Relaxed structures from a DFT study of an adlayer of SiF on Si-terminated MnP-type RhSi(011) (axes b < a < c)

They can include metastable forms and reference structures, such as a clean host or a free molecule. Learned potentials proposed many of the starting structures, and made any amorphous part.

A slab (FRh48Si49), relaxed in rev-vdW-DF2 with the first 48 atoms held:
98
Lattice="13.2151 0 0 -5.5688 11.9845 0 0 0 25" pbc="T T F"
Si 12.645 1.027 6
Si 5.431 1.414 6
Si 7.949 4.023 6
Si 0.735 4.41 6
Si 3.253 7.019 6
Si 9.255 7.406 6
Si -1.443 10.016 6
Si 4.559 10.403 6
Rh 10.353 0.718 6.726
Rh 1.421 2.201 6.726
Rh 5.657 3.714 6.726
Rh 9.94 5.197 6.726
Rh 0.961 6.71 6.726
Rh 5.244 8.194 6.726
Rh -3.735 9.707 6.726
Rh 0.548 11.19 6.726
Rh 3.475 0.243 6.992
Rh 7.711 1.756 6.992
Rh -1.221 3.239 6.992
Rh 3.015 4.752 6.992
Rh 7.298 6.235 6.992
Rh -1.681 7.748 6.992
Rh 2.602 9.231 6.992
Rh 6.838 10.744 6.992
Si 3.701 2.543 7.718
Si 9.702 2.93 7.718
Si -0.995 5.539 7.718
Si 5.006 5.926 7.718
Si 7.524 8.535 7.718
Si 0.31 8.922 7.718
Si 2.828 11.531 7.718
Si -4.386 11.918 7.718
Si 0.161 2.173 8.795
Si 6.162 2.559 8.795
Si 8.68 5.169 8.795
Si 1.466 5.556 8.795
Si 3.984 8.165 8.795
Si -3.23 8.552 8.795
Si -0.712 11.161 8.795
Si 5.289 11.548 8.795
Rh 6.848 0.35 9.521
Rh 11.084 1.863 9.521
Rh 2.152 3.346 9.521
Rh 6.388 4.859 9.521
Rh -2.544 6.343 9.521
Rh 1.692 7.856 9.521
Rh 5.975 9.339 9.521
Rh -3.004 10.852 9.521
Rh 4.23 1.405 9.741
Rh -0.476 4.393 9.736
Rh 3.74 5.911 9.727
Rh 8.043 7.387 9.718
Rh -0.95 8.911 9.739
Rh 3.353 10.388 9.739
Rh 7.565 11.908 9.733
Rh 8.45 2.926 9.75
Si 9.114 0.708 10.503
Si 1.927 1.086 10.482
Si 4.409 3.725 10.495
Si 10.438 4.091 10.493
Si -0.265 6.699 10.489
Si 5.733 7.083 10.47
Si 8.246 9.697 10.476
Si 1.063 10.068 10.483
Si 6.961 3.768 11.595
Si 9.475 6.45 11.628
Si 5.622 0.441 11.655
Si 11.694 0.79 11.665
Si 0.915 3.465 11.669
Si 2.338 6.766 11.678
Si 4.75 9.419 11.675
Si -2.377 9.782 11.666
Rh 7.212 6.138 12.207
Rh 3.307 0.166 12.263
Rh 7.702 1.575 12.306
Rh -1.426 3.186 12.252
Rh 3.019 4.555 12.302
Rh -1.683 7.566 12.279
Rh 2.457 9.144 12.261
Rh 6.829 10.553 12.264
Rh 5.012 2.607 12.449
Rh 0.701 1.169 12.495
Rh 0.309 5.631 12.508
Rh 4.577 7.087 12.509
Rh 8.84 8.623 12.481
Rh -0.149 10.142 12.502
Rh 4.142 11.62 12.516
Rh 9.164 4.158 12.71
Si 0.556 7.932 13.038
Si 6.541 8.301 13.05
Si -4.158 10.934 13.028
Si 9.928 1.939 13.075
Si 2.706 2.337 13.055
Si -1.998 5.345 13.088
Si 1.838 11.32 13.061
Si 5.248 4.867 13.32
Si 7.447 4.86 14.239
F 7.835 5.57 15.642

A slab (FRh48Si49), relaxed in rev-vdW-DF2 with the first 48 atoms held:
98
Lattice="13.2151 0 0 -5.5688 11.9845 0 0 0 25" pbc="T T F"
Si 12.645 1.027 6
Si 5.431 1.414 6
Si 7.949 4.023 6
Si 0.735 4.41 6
Si 3.253 7.019 6
Si 9.255 7.406 6
Si -1.443 10.016 6
Si 4.559 10.403 6
Rh 10.353 0.718 6.726
Rh 1.421 2.201 6.726
Rh 5.657 3.714 6.726
Rh 9.94 5.197 6.726
Rh 0.961 6.71 6.726
Rh 5.244 8.194 6.726
Rh -3.735 9.707 6.726
Rh 0.548 11.19 6.726
Rh 3.475 0.243 6.992
Rh 7.711 1.756 6.992
Rh -1.221 3.239 6.992
Rh 3.015 4.752 6.992
Rh 7.298 6.235 6.992
Rh -1.681 7.748 6.992
Rh 2.602 9.231 6.992
Rh 6.838 10.744 6.992
Si 3.701 2.543 7.718
Si 9.702 2.93 7.718
Si -0.995 5.539 7.718
Si 5.006 5.926 7.718
Si 7.524 8.535 7.718
Si 0.31 8.922 7.718
Si 2.828 11.531 7.718
Si -4.386 11.918 7.718
Si 0.161 2.173 8.795
Si 6.162 2.559 8.795
Si 8.68 5.169 8.795
Si 1.466 5.556 8.795
Si 3.984 8.165 8.795
Si -3.23 8.552 8.795
Si -0.712 11.161 8.795
Si 5.289 11.548 8.795
Rh 6.848 0.35 9.521
Rh 11.084 1.863 9.521
Rh 2.152 3.346 9.521
Rh 6.388 4.859 9.521
Rh -2.544 6.343 9.521
Rh 1.692 7.856 9.521
Rh 5.975 9.339 9.521
Rh -3.004 10.852 9.521
Rh 8.445 2.922 9.739
Rh -0.475 4.394 9.735
Rh 3.749 5.917 9.739
Rh 3.346 10.384 9.738
Rh 7.581 11.912 9.738
Rh 4.217 1.391 9.766
Rh 8.061 7.416 9.768
Rh -0.944 8.885 9.755
Si 9.127 0.71 10.483
Si 1.931 1.089 10.514
Si 4.426 3.711 10.491
Si 10.452 4.088 10.485
Si -0.261 6.681 10.497
Si 5.76 7.077 10.494
Si 8.247 9.706 10.508
Si 1.046 10.079 10.505
Si -2.349 9.823 11.479
Si 5.615 0.459 11.686
Si 11.727 0.802 11.668
Si 0.935 3.493 11.666
Si 7.021 3.811 11.665
Si 9.48 6.485 11.669
Si 2.333 6.803 11.652
Si 4.752 9.463 11.663
Rh 7.711 1.585 12.273
Rh -1.363 3.183 12.271
Rh 3.021 4.605 12.293
Rh 7.167 6.193 12.296
Rh 2.425 9.196 12.272
Rh 6.867 10.566 12.285
Rh 3.331 0.136 12.377
Rh 0.737 1.189 12.529
Rh 5.021 2.654 12.507
Rh 9.248 4.177 12.504
Rh 0.307 5.68 12.542
Rh 4.552 7.183 12.517
Rh -1.718 7.638 12.49
Rh 4.152 11.636 12.504
Rh 8.927 8.669 12.624
Rh -0.208 10.139 12.698
Si 9.947 1.962 13.029
Si 5.261 4.966 13.043
Si 2.722 2.372 13.062
Si -1.985 5.332 13.104
Si 0.616 7.942 13.082
Si 6.558 8.352 13.068
Si 1.841 11.357 13.082
Si -4.169 10.989 13.153
Si -2.241 9.457 13.964
F -2.238 9.388 15.577

A slab (F4Rh48Si52), relaxed in rev-vdW-DF2 with the first 48 atoms held:
104
Lattice="13.2151 0 0 -5.5688 11.9845 0 0 0 25" pbc="T T F"
Si 12.645 1.027 6
Si 5.431 1.414 6
Si 7.949 4.023 6
Si 0.735 4.41 6
Si 3.253 7.019 6
Si 9.255 7.406 6
Si -1.443 10.016 6
Si 4.559 10.403 6
Rh 10.353 0.718 6.726
Rh 1.421 2.201 6.726
Rh 5.657 3.714 6.726
Rh 9.94 5.197 6.726
Rh 0.961 6.71 6.726
Rh 5.244 8.194 6.726
Rh -3.735 9.707 6.726
Rh 0.548 11.19 6.726
Rh 3.475 0.243 6.992
Rh 7.711 1.756 6.992
Rh -1.221 3.239 6.992
Rh 3.015 4.752 6.992
Rh 7.298 6.235 6.992
Rh -1.681 7.748 6.992
Rh 2.602 9.231 6.992
Rh 6.838 10.744 6.992
Si 3.701 2.543 7.718
Si 9.702 2.93 7.718
Si -0.995 5.539 7.718
Si 5.006 5.926 7.718
Si 7.524 8.535 7.718
Si 0.31 8.922 7.718
Si 2.828 11.531 7.718
Si -4.386 11.918 7.718
Si 0.161 2.173 8.795
Si 6.162 2.559 8.795
Si 8.68 5.169 8.795
Si 1.466 5.556 8.795
Si 3.984 8.165 8.795
Si -3.23 8.552 8.795
Si -0.712 11.161 8.795
Si 5.289 11.548 8.795
Rh 6.848 0.35 9.521
Rh 11.084 1.863 9.521
Rh 2.152 3.346 9.521
Rh 6.388 4.859 9.521
Rh -2.544 6.343 9.521
Rh 1.692 7.856 9.521
Rh 5.975 9.339 9.521
Rh -3.004 10.852 9.521
Rh -0.475 4.39 9.742
Rh 3.743 5.913 9.729
Rh 3.348 10.383 9.742
Rh 7.566 11.905 9.729
Rh 4.222 1.415 9.815
Rh 8.457 2.911 9.816
Rh 8.046 7.407 9.816
Rh -0.935 8.903 9.816
Si 9.142 0.685 10.486
Si 1.905 1.091 10.494
Si 4.403 3.739 10.468
Si 10.475 4.074 10.476
Si -0.249 6.678 10.485
Si 5.728 7.084 10.494
Si 8.226 9.731 10.469
Si 1.083 10.065 10.475
Si 6.953 3.769 11.542
Si -2.439 9.762 11.542
Si 5.63 0.407 11.613
Si 9.454 6.399 11.614
Si 11.713 0.757 11.657
Si 0.917 3.425 11.671
Si 2.322 6.749 11.658
Si 4.74 9.416 11.673
Rh -1.402 3.14 12.272
Rh 3.007 4.535 12.288
Rh 2.421 9.132 12.272
Rh 6.829 10.528 12.287
Rh 3.352 0.064 12.407
Rh 7.175 6.055 12.408
Rh 0.738 1.114 12.532
Rh 7.605 1.569 12.518
Rh 4.992 2.544 12.514
Rh 0.272 5.622 12.517
Rh 4.561 7.106 12.532
Rh -1.787 7.561 12.518
Rh 8.815 8.537 12.515
Rh 4.094 11.613 12.516
Rh 9.172 4.109 12.612
Rh -0.22 10.101 12.612
Si 9.971 1.89 13.074
Si 2.687 2.323 13.133
Si -2.001 5.262 13.148
Si 0.58 7.883 13.074
Si 6.511 8.313 13.134
Si 1.822 11.255 13.147
Si 5.185 4.89 13.209
Si -4.209 10.884 13.207
Si 6.537 2.703 14.321
Si 7.665 4.809 14.337
Si -2.853 8.694 14.32
Si -1.728 10.802 14.336
F 6.291 2.034 15.768
F 7.971 5.494 15.763
F -3.098 8.024 15.767
F -1.421 11.486 15.762

A slab (F4Rh48Si52), relaxed in rev-vdW-DF2 with the first 48 atoms held:
104
Lattice="13.2151 0 0 -5.5688 11.9845 0 0 0 25" pbc="T T F"
Si 12.645 1.027 6
Si 5.431 1.414 6
Si 7.949 4.023 6
Si 0.735 4.41 6
Si 3.253 7.019 6
Si 9.255 7.406 6
Si -1.443 10.016 6
Si 4.559 10.403 6
Rh 10.353 0.718 6.726
Rh 1.421 2.201 6.726
Rh 5.657 3.714 6.726
Rh 9.94 5.197 6.726
Rh 0.961 6.71 6.726
Rh 5.244 8.194 6.726
Rh -3.735 9.707 6.726
Rh 0.548 11.19 6.726
Rh 3.475 0.243 6.992
Rh 7.711 1.756 6.992
Rh -1.221 3.239 6.992
Rh 3.015 4.752 6.992
Rh 7.298 6.235 6.992
Rh -1.681 7.748 6.992
Rh 2.602 9.231 6.992
Rh 6.838 10.744 6.992
Si 3.701 2.543 7.718
Si 9.702 2.93 7.718
Si -0.995 5.539 7.718
Si 5.006 5.926 7.718
Si 7.524 8.535 7.718
Si 0.31 8.922 7.718
Si 2.828 11.531 7.718
Si -4.386 11.918 7.718
Si 0.161 2.173 8.795
Si 6.162 2.559 8.795
Si 8.68 5.169 8.795
Si 1.466 5.556 8.795
Si 3.984 8.165 8.795
Si -3.23 8.552 8.795
Si -0.712 11.161 8.795
Si 5.289 11.548 8.795
Rh 6.848 0.35 9.521
Rh 11.084 1.863 9.521
Rh 2.152 3.346 9.521
Rh 6.388 4.859 9.521
Rh -2.544 6.343 9.521
Rh 1.692 7.856 9.521
Rh 5.975 9.339 9.521
Rh -3.004 10.852 9.521
Rh -0.471 4.396 9.732
Rh 3.741 5.913 9.736
Rh 3.352 10.393 9.745
Rh 4.237 1.434 9.778
Rh 8.451 2.897 9.798
Rh 8.037 7.389 9.782
Rh -0.939 8.924 9.779
Rh 7.574 11.908 9.767
Si 9.118 0.699 10.51
Si 1.906 1.104 10.489
Si 4.411 3.735 10.469
Si 10.451 4.093 10.453
Si -0.276 6.7 10.503
Si 5.735 7.09 10.477
Si 8.199 9.717 10.543
Si 1.062 10.077 10.489
Si 6.992 3.744 11.542
Si 5.648 0.404 11.614
Si 11.644 0.735 11.597
Si 0.955 3.407 11.64
Si 9.464 6.421 11.638
Si -2.469 9.73 11.597
Si 2.326 6.748 11.679
Si 4.757 9.429 11.67
Rh 3.337 0.129 12.215
Rh -1.329 3.125 12.196
Rh 2.41 9.142 12.249
Rh 3.017 4.508 12.293
Rh -1.709 7.521 12.337
Rh 7.195 6.049 12.372
Rh 6.815 10.545 12.399
Rh 5.01 2.551 12.533
Rh 0.321 5.598 12.496
Rh 4.569 7.095 12.51
Rh 8.811 8.577 12.484
Rh 4.088 11.602 12.488
Rh 7.621 1.562 12.555
Rh 9.216 4.04 12.606
Rh 0.654 1.08 12.673
Rh -0.254 10.111 12.664
Si 2.684 2.269 13.139
Si -1.984 5.268 13.081
Si 0.538 7.897 13.062
Si 6.516 8.313 13.099
Si 5.207 4.891 13.162
Si 1.801 11.253 13.151
Si 10.014 1.835 13.381
Si -4.15 10.848 13.387
Si 12.244 1.826 14.24
Si -1.917 10.809 14.239
Si 6.567 2.716 14.333
Si 7.729 4.807 14.299
F -0.595 2.588 15.616
F -1.533 11.521 15.639
F 8.081 5.51 15.707
F 6.29 2.076 15.785

A slab (F4Rh48Si52), relaxed in rev-vdW-DF2 with the first 48 atoms held:
104
Lattice="13.2151 0 0 -5.5688 11.9845 0 0 0 25" pbc="T T F"
Si 12.645 1.027 6
Si 5.431 1.414 6
Si 7.949 4.023 6
Si 0.735 4.41 6
Si 3.253 7.019 6
Si 9.255 7.406 6
Si -1.443 10.016 6
Si 4.559 10.403 6
Rh 10.353 0.718 6.726
Rh 1.421 2.201 6.726
Rh 5.657 3.714 6.726
Rh 9.94 5.197 6.726
Rh 0.961 6.71 6.726
Rh 5.244 8.194 6.726
Rh -3.735 9.707 6.726
Rh 0.548 11.19 6.726
Rh 3.475 0.243 6.992
Rh 7.711 1.756 6.992
Rh -1.221 3.239 6.992
Rh 3.015 4.752 6.992
Rh 7.298 6.235 6.992
Rh -1.681 7.748 6.992
Rh 2.602 9.231 6.992
Rh 6.838 10.744 6.992
Si 3.701 2.543 7.718
Si 9.702 2.93 7.718
Si -0.995 5.539 7.718
Si 5.006 5.926 7.718
Si 7.524 8.535 7.718
Si 0.31 8.922 7.718
Si 2.828 11.531 7.718
Si -4.386 11.918 7.718
Si 0.161 2.173 8.795
Si 6.162 2.559 8.795
Si 8.68 5.169 8.795
Si 1.466 5.556 8.795
Si 3.984 8.165 8.795
Si -3.23 8.552 8.795
Si -0.712 11.161 8.795
Si 5.289 11.548 8.795
Rh 6.848 0.35 9.521
Rh 11.084 1.863 9.521
Rh 2.152 3.346 9.521
Rh 6.388 4.859 9.521
Rh -2.544 6.343 9.521
Rh 1.692 7.856 9.521
Rh 5.975 9.339 9.521
Rh -3.004 10.852 9.521
Rh 4.214 1.395 9.738
Rh 8.453 2.918 9.747
Rh 8.052 7.397 9.747
Rh -0.46 4.418 9.824
Rh 3.757 5.904 9.807
Rh -0.944 8.921 9.752
Rh 3.353 10.406 9.806
Rh 7.574 11.884 9.777
Si 9.114 0.721 10.513
Si 1.919 1.084 10.487
Si 4.435 3.686 10.477
Si 10.454 4.077 10.53
Si -0.305 6.739 10.495
Si 5.772 7.088 10.472
Si 8.242 9.694 10.518
Si 1.031 10.091 10.513
Si 11.714 0.805 11.49
Si 2.252 6.757 11.532
Si 5.654 0.443 11.63
Si 4.798 9.471 11.646
Si -2.429 9.734 11.592
Si 0.916 3.36 11.667
Si 7.02 3.766 11.662
Si 9.45 6.422 11.669
Rh 3.378 0.128 12.224
Rh 7.711 1.548 12.305
Rh 7.103 6.158 12.263
Rh -1.682 7.542 12.33
Rh 2.464 9.098 12.335
Rh -1.36 3.072 12.419
Rh 4.974 2.629 12.494
Rh 9.243 4.136 12.538
Rh 2.915 4.561 12.512
Rh 0.313 5.554 12.526
Rh 8.806 8.602 12.485
Rh 6.791 10.573 12.546
Rh 0.704 1.024 12.642
Rh 4.455 7.132 12.597
Rh 4.194 11.624 12.592
Rh -0.198 10.118 12.705
Si 2.69 2.241 13.149
Si 5.264 4.904 13.053
Si -1.993 5.316 13.142
Si 6.514 8.287 13.149
Si 1.838 11.319 13.137
Si 9.917 1.941 13.175
Si 0.506 7.902 13.259
Si -4.041 10.803 13.386
Si 11.883 0.445 13.983
Si 1.885 5.735 14.312
Si 2.951 7.874 14.302
Si -1.837 10.839 14.286
F 11.891 0.407 15.595
F 3.25 8.594 15.712
F -1.487 11.63 15.652
F 1.619 5.106 15.772

A slab (F8Rh48Si56), relaxed in rev-vdW-DF2 with the first 48 atoms held:
112
Lattice="13.2151 0 0 -5.5688 11.9845 0 0 0 25" pbc="T T F"
Si 12.645 1.027 6
Si 5.431 1.414 6
Si 7.949 4.023 6
Si 0.735 4.41 6
Si 3.253 7.019 6
Si 9.255 7.406 6
Si -1.443 10.016 6
Si 4.559 10.403 6
Rh 10.353 0.718 6.726
Rh 1.421 2.201 6.726
Rh 5.657 3.714 6.726
Rh 9.94 5.197 6.726
Rh 0.961 6.71 6.726
Rh 5.244 8.194 6.726
Rh -3.735 9.707 6.726
Rh 0.548 11.19 6.726
Rh 3.475 0.243 6.992
Rh 7.711 1.756 6.992
Rh -1.221 3.239 6.992
Rh 3.015 4.752 6.992
Rh 7.298 6.235 6.992
Rh -1.681 7.748 6.992
Rh 2.602 9.231 6.992
Rh 6.838 10.744 6.992
Si 3.701 2.543 7.718
Si 9.702 2.93 7.718
Si -0.995 5.539 7.718
Si 5.006 5.926 7.718
Si 7.524 8.535 7.718
Si 0.31 8.922 7.718
Si 2.828 11.531 7.718
Si -4.386 11.918 7.718
Si 0.161 2.173 8.795
Si 6.162 2.559 8.795
Si 8.68 5.169 8.795
Si 1.466 5.556 8.795
Si 3.984 8.165 8.795
Si -3.23 8.552 8.795
Si -0.712 11.161 8.795
Si 5.289 11.548 8.795
Rh 6.848 0.35 9.521
Rh 11.084 1.863 9.521
Rh 2.152 3.346 9.521
Rh 6.388 4.859 9.521
Rh -2.544 6.343 9.521
Rh 1.692 7.856 9.521
Rh 5.975 9.339 9.521
Rh -3.004 10.852 9.521
Rh 4.236 1.429 9.783
Rh 8.455 2.914 9.819
Rh -0.473 4.404 9.829
Rh 3.759 5.917 9.824
Rh 8.045 7.4 9.815
Rh -0.934 8.924 9.761
Rh 3.341 10.399 9.836
Rh 7.584 11.89 9.822
Si 9.118 0.716 10.486
Si 1.939 1.083 10.48
Si 4.416 3.723 10.474
Si 10.472 4.067 10.509
Si -0.27 6.719 10.47
Si 5.762 7.075 10.494
Si 8.253 9.693 10.547
Si 1.038 10.071 10.539
Si 6.93 3.745 11.531
Si 5.653 0.376 11.611
Si 11.671 0.763 11.55
Si 0.913 3.385 11.641
Si 9.472 6.337 11.582
Si 2.236 6.746 11.554
Si 4.758 9.384 11.624
Si -2.485 9.768 11.579
Rh -1.752 7.589 12.244
Rh 3.37 0.107 12.265
Rh 7.166 6.037 12.393
Rh 7.602 1.551 12.527
Rh 4.959 2.555 12.517
Rh -1.353 3.055 12.47
Rh 2.885 4.545 12.515
Rh 2.463 9.023 12.453
Rh 6.749 10.524 12.544
Rh 0.688 1.032 12.641
Rh 9.159 4.056 12.572
Rh 0.206 5.539 12.561
Rh 4.509 7.067 12.642
Rh 8.812 8.484 12.635
Rh 4.082 11.528 12.551
Rh -0.205 10.109 12.722
Si 9.922 1.86 13.178
Si 2.687 2.222 13.181
Si 5.214 4.852 13.246
Si 0.434 7.867 13.185
Si 6.519 8.246 13.2
Si 1.81 11.245 13.252
Si -4.072 10.796 13.436
Si -2.065 5.279 13.462
Si 6.52 2.667 14.334
Si 7.66 4.766 14.327
Si 1.773 5.649 14.334
Si -3.025 7.325 14.27
Si -1.831 10.888 14.326
Si -0.809 1.752 14.361
Si 2.97 7.728 14.362
Si 5.672 11.64 14.35
F -2.486 7.992 15.645
F -1.49 11.726 15.662
F 6.263 2.044 15.795
F -0.483 2.409 15.792
F 1.553 4.963 15.774
F 7.934 5.458 15.759
F 3.285 8.402 15.789
F 5.423 10.978 15.797

A slab (F8Rh48Si56), relaxed in rev-vdW-DF2 with the first 48 atoms held:
112
Lattice="13.2151 0 0 -5.5688 11.9845 0 0 0 25" pbc="T T F"
Si 12.645 1.027 6
Si 5.431 1.414 6
Si 7.949 4.023 6
Si 0.735 4.41 6
Si 3.253 7.019 6
Si 9.255 7.406 6
Si -1.443 10.016 6
Si 4.559 10.403 6
Rh 10.353 0.718 6.726
Rh 1.421 2.201 6.726
Rh 5.657 3.714 6.726
Rh 9.94 5.197 6.726
Rh 0.961 6.71 6.726
Rh 5.244 8.194 6.726
Rh -3.735 9.707 6.726
Rh 0.548 11.19 6.726
Rh 3.475 0.243 6.992
Rh 7.711 1.756 6.992
Rh -1.221 3.239 6.992
Rh 3.015 4.752 6.992
Rh 7.298 6.235 6.992
Rh -1.681 7.748 6.992
Rh 2.602 9.231 6.992
Rh 6.838 10.744 6.992
Si 3.701 2.543 7.718
Si 9.702 2.93 7.718
Si -0.995 5.539 7.718
Si 5.006 5.926 7.718
Si 7.524 8.535 7.718
Si 0.31 8.922 7.718
Si 2.828 11.531 7.718
Si -4.386 11.918 7.718
Si 0.161 2.173 8.795
Si 6.162 2.559 8.795
Si 8.68 5.169 8.795
Si 1.466 5.556 8.795
Si 3.984 8.165 8.795
Si -3.23 8.552 8.795
Si -0.712 11.161 8.795
Si 5.289 11.548 8.795
Rh 6.848 0.35 9.521
Rh 11.084 1.863 9.521
Rh 2.152 3.346 9.521
Rh 6.388 4.859 9.521
Rh -2.544 6.343 9.521
Rh 1.692 7.856 9.521
Rh 5.975 9.339 9.521
Rh -3.004 10.852 9.521
Rh 8.04 7.399 9.734
Rh 4.217 1.408 9.831
Rh 8.45 2.914 9.813
Rh -0.479 4.412 9.812
Rh 3.751 5.902 9.79
Rh -0.93 8.94 9.782
Rh 3.368 10.404 9.822
Rh 7.579 11.892 9.845
Si 9.114 0.722 10.489
Si 1.937 1.066 10.49
Si 4.441 3.715 10.491
Si 10.432 4.087 10.512
Si -0.293 6.738 10.483
Si 5.733 7.109 10.486
Si 8.232 9.676 10.492
Si 1.088 10.068 10.484
Si 5.636 0.363 11.545
Si 2.267 6.775 11.536
Si 11.62 0.743 11.558
Si 0.903 3.378 11.588
Si 6.954 3.755 11.624
Si 9.486 6.441 11.593
Si -2.427 9.726 11.634
Si 4.801 9.365 11.674
Rh 7.179 6.084 12.128
Rh -1.693 7.524 12.331
Rh 7.608 1.557 12.396
Rh -1.366 3.05 12.389
Rh 2.937 4.53 12.419
Rh 2.484 9.055 12.39
Rh 3.357 0.071 12.504
Rh 0.308 5.522 12.5
Rh 8.761 8.596 12.499
Rh -0.201 10.064 12.53
Rh 4.066 11.539 12.537
Rh 0.663 1.093 12.632
Rh 4.99 2.549 12.617
Rh 6.707 10.553 12.62
Rh 9.188 4.117 12.66
Rh 4.506 7.069 12.695
Si 2.658 2.285 13.148
Si -1.983 5.302 13.124
Si -4.159 10.836 13.148
Si 9.859 1.897 13.282
Si 5.218 4.846 13.315
Si 0.47 7.883 13.277
Si 1.822 11.236 13.3
Si 6.544 8.18 13.398
Si 6.273 1.454 14.34
Si 12.334 1.825 14.342
Si 1.885 5.627 14.278
Si 8.166 5.595 14.298
Si 2.863 7.802 14.329
Si -0.738 11.535 14.329
Si 5.599 11.715 14.365
Si 5.981 6.356 14.961
F 9.246 6.506 15.12
F 1.666 4.931 15.715
F 3.152 8.518 15.738
F 6.778 2.045 15.751
F -0.581 2.532 15.756
F -1.236 11.027 15.775
F 5.295 11.112 15.826
F 5.273 6.518 16.405

A slab (F8Rh48Si56), relaxed in rev-vdW-DF2 with the first 48 atoms held:
112
Lattice="13.2151 0 0 -5.5688 11.9845 0 0 0 25" pbc="T T F"
Si 12.645 1.027 6
Si 5.431 1.414 6
Si 7.949 4.023 6
Si 0.735 4.41 6
Si 3.253 7.019 6
Si 9.255 7.406 6
Si -1.443 10.016 6
Si 4.559 10.403 6
Rh 10.353 0.718 6.726
Rh 1.421 2.201 6.726
Rh 5.657 3.714 6.726
Rh 9.94 5.197 6.726
Rh 0.961 6.71 6.726
Rh 5.244 8.194 6.726
Rh -3.735 9.707 6.726
Rh 0.548 11.19 6.726
Rh 3.475 0.243 6.992
Rh 7.711 1.756 6.992
Rh -1.221 3.239 6.992
Rh 3.015 4.752 6.992
Rh 7.298 6.235 6.992
Rh -1.681 7.748 6.992
Rh 2.602 9.231 6.992
Rh 6.838 10.744 6.992
Si 3.701 2.543 7.718
Si 9.702 2.93 7.718
Si -0.995 5.539 7.718
Si 5.006 5.926 7.718
Si 7.524 8.535 7.718
Si 0.31 8.922 7.718
Si 2.828 11.531 7.718
Si -4.386 11.918 7.718
Si 0.161 2.173 8.795
Si 6.162 2.559 8.795
Si 8.68 5.169 8.795
Si 1.466 5.556 8.795
Si 3.984 8.165 8.795
Si -3.23 8.552 8.795
Si -0.712 11.161 8.795
Si 5.289 11.548 8.795
Rh 6.848 0.35 9.521
Rh 11.084 1.863 9.521
Rh 2.152 3.346 9.521
Rh 6.388 4.859 9.521
Rh -2.544 6.343 9.521
Rh 1.692 7.856 9.521
Rh 5.975 9.339 9.521
Rh -3.004 10.852 9.521
Rh 4.211 1.374 9.782
Rh 8.457 2.948 9.769
Rh -0.474 4.396 9.811
Rh 3.761 5.923 9.794
Rh 8.029 7.394 9.825
Rh -0.949 8.906 9.767
Rh 3.353 10.404 9.813
Rh 7.591 11.913 9.841
Si 9.107 0.742 10.487
Si 4.421 3.713 10.487
Si 10.465 4.072 10.487
Si -0.281 6.715 10.463
Si 5.756 7.056 10.496
Si 8.251 9.7 10.492
Si 1.073 10.066 10.485
Si 1.96 1.077 10.55
Si 9.415 6.345 11.544
Si 2.236 6.782 11.532
Si 5.634 0.362 11.57
Si 11.635 0.765 11.562
Si 0.932 3.352 11.644
Si 4.723 9.392 11.614
Si -2.439 9.77 11.604
Si 6.877 3.735 11.668
Rh 7.67 1.524 12.246
Rh 2.88 4.569 12.335
Rh 4.913 2.495 12.433
Rh -1.367 3.038 12.427
Rh -1.825 7.52 12.357
Rh 2.455 9.055 12.423
Rh 9.166 4.058 12.525
Rh 0.228 5.54 12.496
Rh 7.144 6.016 12.536
Rh -0.239 9.989 12.458
Rh 6.737 10.538 12.501
Rh 4.083 11.52 12.541
Rh 3.37 0.059 12.574
Rh 4.488 7.078 12.614
Rh 8.778 8.543 12.627
Rh 0.691 1.11 12.683
Si 0.461 7.861 13.24
Si 6.459 8.261 13.152
Si -4.142 10.85 13.18
Si 9.823 1.872 13.253
Si -2.021 5.239 13.277
Si 1.766 11.34 13.343
Si 5.146 4.831 13.39
Si 2.709 2.321 13.46
Si 1.882 5.635 14.232
Si -0.466 11.652 14.199
Si 8.639 5.54 14.326
Si -3.117 7.439 14.323
Si 2.93 7.781 14.33
Si 5.634 11.652 14.326
Si 12.318 1.784 14.366
Si 4.434 3.152 14.852
F 1.636 4.951 15.671
F -2.589 8.009 15.733
F -0.889 11.365 15.726
F -0.636 2.478 15.794
F 8.178 5.017 15.778
F 3.231 8.421 15.774
F 5.42 10.957 15.764
F 5.367 2.369 15.923
